Relaxed structures from a DFT study of atomic H adsorbed on Ir(211) precovered with 9.1 NH per nm²

They can include metastable forms and reference structures, such as a clean host or a free molecule. Learned potentials proposed many of the starting structures, and made any amorphous part.

A slab (H10Ir72N10), relaxed in rev-vdW-DF2 with the first 36 atoms held:
92
Lattice="10.5678 0 0 -2.1136 10.3543 0 0 0 25" pbc="T T F"
Ir 9.511 0.863 6
Ir 7.397 2.589 6
Ir 5.284 4.314 6
Ir 3.17 6.04 6
Ir 1.057 7.766 6
Ir -1.057 9.492 6
Ir 3.523 0 6.788
Ir 1.409 1.726 6.788
Ir -0.705 3.451 6.788
Ir 7.75 5.177 6.788
Ir 5.636 6.903 6.788
Ir 3.523 8.629 6.788
Ir 5.988 0.863 7.575
Ir 3.875 2.589 7.575
Ir 1.761 4.314 7.575
Ir -0.352 6.04 7.575
Ir 8.102 7.766 7.575
Ir 5.988 9.492 7.575
Ir 0 0 8.363
Ir 8.454 1.726 8.363
Ir 6.341 3.451 8.363
Ir 4.227 5.177 8.363
Ir 2.114 6.903 8.363
Ir 0 8.629 8.363
Ir 2.466 0.863 9.151
Ir 0.352 2.589 9.151
Ir 8.806 4.314 9.151
Ir 6.693 6.04 9.151
Ir 4.579 7.766 9.151
Ir 2.466 9.492 9.151
Ir 7.045 0 9.938
Ir 4.932 1.726 9.938
Ir 2.818 3.451 9.938
Ir 0.705 5.177 9.938
Ir -1.409 6.903 9.938
Ir 7.045 8.629 9.938
Ir 9.505 0.86 10.715
Ir 7.394 2.578 10.709
Ir 5.271 4.308 10.698
Ir 3.169 6.032 10.705
Ir 1.044 7.765 10.699
Ir -1.064 9.485 10.712
Ir -0.697 3.465 11.446
Ir 1.406 1.72 11.47
Ir 7.73 5.172 11.484
Ir 5.625 6.895 11.466
Ir 3.517 8.607 11.501
Ir 1.41 10.343 11.488
Ir 5.995 0.875 12.278
Ir 3.859 2.572 12.308
Ir 1.752 4.303 12.313
Ir -0.36 6.033 12.284
Ir 8.112 7.758 12.292
Ir 6.003 9.503 12.275
Ir 2.088 6.861 13.028
Ir 8.405 1.703 13.143
Ir 6.326 3.439 13.053
Ir 4.198 5.149 13.13
Ir 8.406 10.319 13.137
Ir -0.025 8.56 13.153
Ir 8.782 4.352 13.79
Ir 6.705 5.997 13.829
Ir 2.509 0.887 13.891
Ir 4.601 7.766 13.894
Ir 2.467 9.422 13.921
Ir 0.331 2.635 13.95
Ir 7.032 8.648 14.637
Ir 4.979 1.887 14.705
Ir 2.87 3.476 14.727
Ir 0.793 5.284 14.716
Ir 9.169 6.83 14.725
Ir 4.979 10.289 14.664
N 0.713 0.869 14.775
N 9.055 2.666 14.797
N 4.951 5.992 14.797
N 0.697 9.465 14.802
N 3.737 8.828 15.383
H 0.487 0.548 15.724
H 8.741 2.386 15.736
H 4.58 5.725 15.72
H 0.429 9.216 15.762
N 6.457 1.328 15.883
N 2.313 4.943 15.944
N 8.307 8.122 15.951
N 3.847 2.544 16.187
N -0.332 5.99 16.154
H 3.499 8.467 16.315
H 6.247 1.133 16.872
H 4.304 3.142 16.898
H 2.05 4.654 16.9
H 0.075 6.557 16.915
H 8.198 7.975 16.962
